Relaxed structures from a DFT study of SiHCl adsorbed on Mo(321)

They can include metastable forms and reference structures, such as a clean host or a free molecule. Learned potentials proposed many of the starting structures, and made any amorphous part.

A slab (ClHMo66Si), relaxed in rev-vdW-DF2 with the first 30 atoms held:
69
Lattice="9.9571 0 0 -1.9914 11.1768 0 0 0 25" pbc="T T F"
Mo 0 0 6
Mo 7.966 1.863 6
Mo 5.974 3.726 6
Mo 3.983 5.588 6
Mo 1.991 7.451 6
Mo 0 9.314 6
Mo 2.987 0.532 6.841
Mo 0.996 2.395 6.841
Mo 8.961 4.258 6.841
Mo 6.97 6.121 6.841
Mo 4.978 7.983 6.841
Mo 2.987 9.846 6.841
Mo 5.974 1.065 7.683
Mo 3.983 2.927 7.683
Mo 1.991 4.79 7.683
Mo 0 6.653 7.683
Mo 7.966 8.516 7.683
Mo 5.974 10.379 7.683
Mo 8.961 1.597 8.525
Mo 6.97 3.46 8.525
Mo 4.978 5.322 8.525
Mo 2.987 7.185 8.525
Mo 0.996 9.048 8.525
Mo -0.996 10.911 8.525
Mo 3.983 0.266 9.366
Mo 1.991 2.129 9.366
Mo 0 3.992 9.366
Mo 7.966 5.854 9.366
Mo 5.974 7.717 9.366
Mo 3.983 9.58 9.366
Mo 6.988 0.797 10.215
Mo 5 2.652 10.22
Mo 3.005 4.518 10.225
Mo 1.018 6.374 10.215
Mo -0.986 8.239 10.189
Mo 6.991 10.103 10.22
Mo 0.042 1.311 11.07
Mo 8.008 3.169 11.074
Mo 6.011 5.031 11.071
Mo 4.029 6.895 11.075
Mo 2.03 8.751 11.059
Mo 0.044 10.622 11.069
Mo 3.024 1.834 11.916
Mo 1.032 3.7 11.922
Mo -0.966 5.561 11.875
Mo 7.001 7.435 11.909
Mo 5.032 9.303 11.889
Mo 3.021 11.141 11.922
Mo -0.025 7.977 12.687
Mo 7.98 0.529 12.775
Mo 5.997 2.383 12.773
Mo 4.018 4.234 12.787
Mo 2.039 6.09 12.79
Mo 7.977 9.857 12.755
Mo 0.968 1.075 13.481
Mo 8.928 2.945 13.493
Mo 6.988 4.825 13.484
Mo 4.971 6.662 13.494
Mo 2.961 8.501 13.525
Mo 0.958 10.38 13.525
Mo 3.962 1.571 14.23
Mo 7.955 7.207 14.236
Mo 5.952 9.03 14.21
Mo 3.954 10.883 14.229
Mo 1.967 3.418 14.253
Mo 0.061 5.317 14.284
Si 0.999 7.662 14.965
H 0.828 6.169 15.759
Cl 0.489 8.716 16.755

A slab (ClHMo66Si), relaxed in rev-vdW-DF2 with the first 30 atoms held:
69
Lattice="9.9571 0 0 -1.9914 11.1768 0 0 0 25" pbc="T T F"
Mo 0 0 6
Mo 7.966 1.863 6
Mo 5.974 3.726 6
Mo 3.983 5.588 6
Mo 1.991 7.451 6
Mo 0 9.314 6
Mo 2.987 0.532 6.841
Mo 0.996 2.395 6.841
Mo 8.961 4.258 6.841
Mo 6.97 6.121 6.841
Mo 4.978 7.983 6.841
Mo 2.987 9.846 6.841
Mo 5.974 1.065 7.683
Mo 3.983 2.927 7.683
Mo 1.991 4.79 7.683
Mo 0 6.653 7.683
Mo 7.966 8.516 7.683
Mo 5.974 10.379 7.683
Mo 8.961 1.597 8.525
Mo 6.97 3.46 8.525
Mo 4.978 5.322 8.525
Mo 2.987 7.185 8.525
Mo 0.996 9.048 8.525
Mo -0.996 10.911 8.525
Mo 3.983 0.266 9.366
Mo 1.991 2.129 9.366
Mo 0 3.992 9.366
Mo 7.966 5.854 9.366
Mo 5.974 7.717 9.366
Mo 3.983 9.58 9.366
Mo 6.988 0.792 10.225
Mo 5.001 2.648 10.215
Mo 2.997 4.514 10.189
Mo 1.017 6.378 10.22
Mo -0.977 8.248 10.215
Mo 6.991 10.103 10.22
Mo 0.037 1.305 11.071
Mo 8.012 3.17 11.075
Mo 6.013 5.025 11.059
Mo 4.027 6.897 11.069
Mo 2.033 8.762 11.07
Mo 0.042 10.62 11.074
Mo 3.017 1.835 11.875
Mo 1.027 3.709 11.909
Mo -0.942 5.577 11.889
Mo 7.004 7.416 11.922
Mo 5.015 9.285 11.916
Mo 3.023 11.151 11.922
Mo 3.958 4.252 12.687
Mo 8 0.508 12.787
Mo 6.022 2.365 12.79
Mo 2.003 6.131 12.755
Mo 0.015 7.98 12.775
Mo 7.988 9.834 12.773
Mo 1.014 1.099 13.484
Mo 8.954 2.936 13.494
Mo 6.943 4.775 13.525
Mo 4.941 6.654 13.525
Mo 2.959 8.526 13.481
Mo 0.962 10.396 13.493
Mo 1.98 3.481 14.236
Mo -0.022 5.305 14.21
Mo 7.937 7.157 14.229
Mo 5.953 9.022 14.23
Mo 4.043 1.591 14.284
Mo 3.958 10.869 14.253
Si 4.982 3.935 14.966
H 4.814 2.44 15.759
Cl 4.475 4.985 16.758

A slab (ClHMo66Si), relaxed in rev-vdW-DF2 with the first 30 atoms held:
69
Lattice="9.9571 0 0 -1.9914 11.1768 0 0 0 25" pbc="T T F"
Mo 0 0 6
Mo 7.966 1.863 6
Mo 5.974 3.726 6
Mo 3.983 5.588 6
Mo 1.991 7.451 6
Mo 0 9.314 6
Mo 2.987 0.532 6.841
Mo 0.996 2.395 6.841
Mo 8.961 4.258 6.841
Mo 6.97 6.121 6.841
Mo 4.978 7.983 6.841
Mo 2.987 9.846 6.841
Mo 5.974 1.065 7.683
Mo 3.983 2.927 7.683
Mo 1.991 4.79 7.683
Mo 0 6.653 7.683
Mo 7.966 8.516 7.683
Mo 5.974 10.379 7.683
Mo 8.961 1.597 8.525
Mo 6.97 3.46 8.525
Mo 4.978 5.322 8.525
Mo 2.987 7.185 8.525
Mo 0.996 9.048 8.525
Mo -0.996 10.911 8.525
Mo 3.983 0.266 9.366
Mo 1.991 2.129 9.366
Mo 0 3.992 9.366
Mo 7.966 5.854 9.366
Mo 5.974 7.717 9.366
Mo 3.983 9.58 9.366
Mo 6.983 0.793 10.192
Mo 4.998 2.65 10.22
Mo 3.005 4.517 10.215
Mo 1.016 6.379 10.221
Mo -0.978 8.246 10.229
Mo 6.994 10.1 10.214
Mo 0.041 1.3 11.034
Mo 8.013 3.173 11.077
Mo 6.014 5.033 11.067
Mo 4.02 6.896 11.073
Mo 2.034 8.757 11.072
Mo 0.04 10.628 11.08
Mo 3.032 1.849 11.903
Mo 1.032 3.686 11.927
Mo -0.962 5.565 11.91
Mo 7.009 7.416 11.911
Mo 5.02 9.293 11.902
Mo 3.019 11.154 11.908
Mo 7.964 0.537 12.692
Mo 5.975 2.394 12.759
Mo 3.995 4.265 12.779
Mo 2.005 6.111 12.77
Mo 0.04 7.969 12.787
Mo 8.014 9.812 12.807
Mo 8.917 2.954 13.509
Mo 6.933 4.8 13.487
Mo 4.93 6.64 13.483
Mo 2.989 8.545 13.502
Mo 1.021 10.387 13.486
Mo 0.981 1.045 13.56
Mo 3.983 1.587 14.214
Mo 1.974 3.467 14.236
Mo -0.027 5.298 14.224
Mo 7.934 7.153 14.238
Mo 5.999 9.039 14.237
Mo 4.021 10.918 14.247
Si 8.97 0.189 14.965
H 0.626 0.686 15.326
Cl 8.37 0.815 16.913
